Relaxed surfaces of Ba2NiPd2PtTl2In2 (Pm)

Miller indices refer to the conventional cell with roughly a = 4.9 Å, b = 4.6 Å, c = 10.7 Å, beta = 94.2°. A slab's termination, or an adsorbate's site, needn't be the most stable one. Unless it was free, the lattice is the bulk crystal's, which may come from another functional.

A (11-2) slab (8 Ba, 8 In, 4 Ni, 8 Pd, 4 Pt and 8 Tl atoms), relaxed in r2SCAN with the first 20 atoms held:
40
Lattice="6.6866 0 0 -0.1857 12.5408 0 0 0 25.959" pbc="T T F"
Pd 3.847 4.122 10.836
In 4.197 11.123 10.902
Pt 1.833 12.52 11.165
Ba 0.553 3.105 11.43
Tl 2.354 6.416 11.517
Tl 5.671 6.365 11.517
Ba 0.78 9.651 11.612
Ni 6.189 0.265 11.863
In 3.867 1.712 12.143
Pd 4.177 8.676 12.187
In 1.362 0.148 13.839
Pd 0.826 5.688 13.772
Pt 5.685 1.546 14.101
Ba 4.219 4.671 14.366
Tl 2.65 7.931 14.453
Tl 6.019 7.982 14.453
Ba 4.445 11.217 14.548
Ni 3.168 1.831 14.8
In 0.846 3.278 15.079
Pd 1.156 10.242 15.123
In 0.336 9.738 8.075
Pd 0.33 2.698 8.316
Pt 4.641 11.104 8.291
Ba 3.61 1.611 8.423
Tl 1.991 4.959 8.459
Tl 5.427 4.953 8.529
Ba 3.736 8.17 8.612
Ni 2.247 11.241 9.014
In 0.195 0.145 9.143
Pd 0.458 7.234 9.233
Pd 4.578 7.118 16.74
In 5.047 1.655 16.828
Pt 2.733 3.111 16.992
Ba 1.348 6.155 17.364
Ba 1.618 0.167 17.536
Tl 3.037 9.381 17.509
Tl 6.299 9.376 17.451
Ni 0.298 3.24 17.559
Pd 4.695 11.638 17.646
In 4.816 4.629 17.894

A (11-1) slab (8 Ba, 8 In, 4 Ni, 8 Pd, 4 Pt and 8 Tl atoms), relaxed in r2SCAN with the first 16 atoms held:
40
Lattice="6.6866 0 0 2.8353 11.3608 0 0 0 28.1416" pbc="T T F"
Pd 3.532 5.181 11.749
Pt 7.875 9.159 11.756
Pd 6.868 1.884 12.509
Ni 5.359 9.254 12.504
Ba 3.574 0.748 12.82
In 3.037 10.579 13.148
Tl 2.005 3.875 13.746
Tl 5.375 3.924 13.759
In 7.218 8.631 14.382
Ba 3.801 7.025 14.687
Pd 7.198 5.935 14.991
Pt 4.854 9.912 14.997
Ni 9.024 10.008 15.746
Pd 3.847 2.638 15.75
Ba 0.553 1.502 16.061
In 6.703 11.333 16.39
In 6.421 7.337 8.067
Ba 3.187 5.538 8.279
Pt 3.998 8.459 8.654
Pd 6.693 4.775 8.792
Ni 8.317 8.458 9.397
Ba 6.616 0.014 9.461
Pd 3.346 1.118 9.655
In 6.041 9.827 9.859
Tl 5.071 3.174 10.418
Tl 1.682 3.15 10.459
In 3.571 7.851 11.223
Ba 6.862 6.237 11.561
Tl 2.31 4.629 17.013
Tl 5.662 4.605 16.989
In 4.193 9.3 17.689
Ba 7.461 7.81 17.953
Pd 4.085 6.61 18.211
Pt 8.592 10.736 18.198
Ni 6.129 10.713 18.779
Pd 7.496 3.25 19.02
Ba 4.334 2.12 19.338
In 1.125 0.561 19.509
Tl 2.489 5.271 20.226
Tl 5.817 5.328 20.205
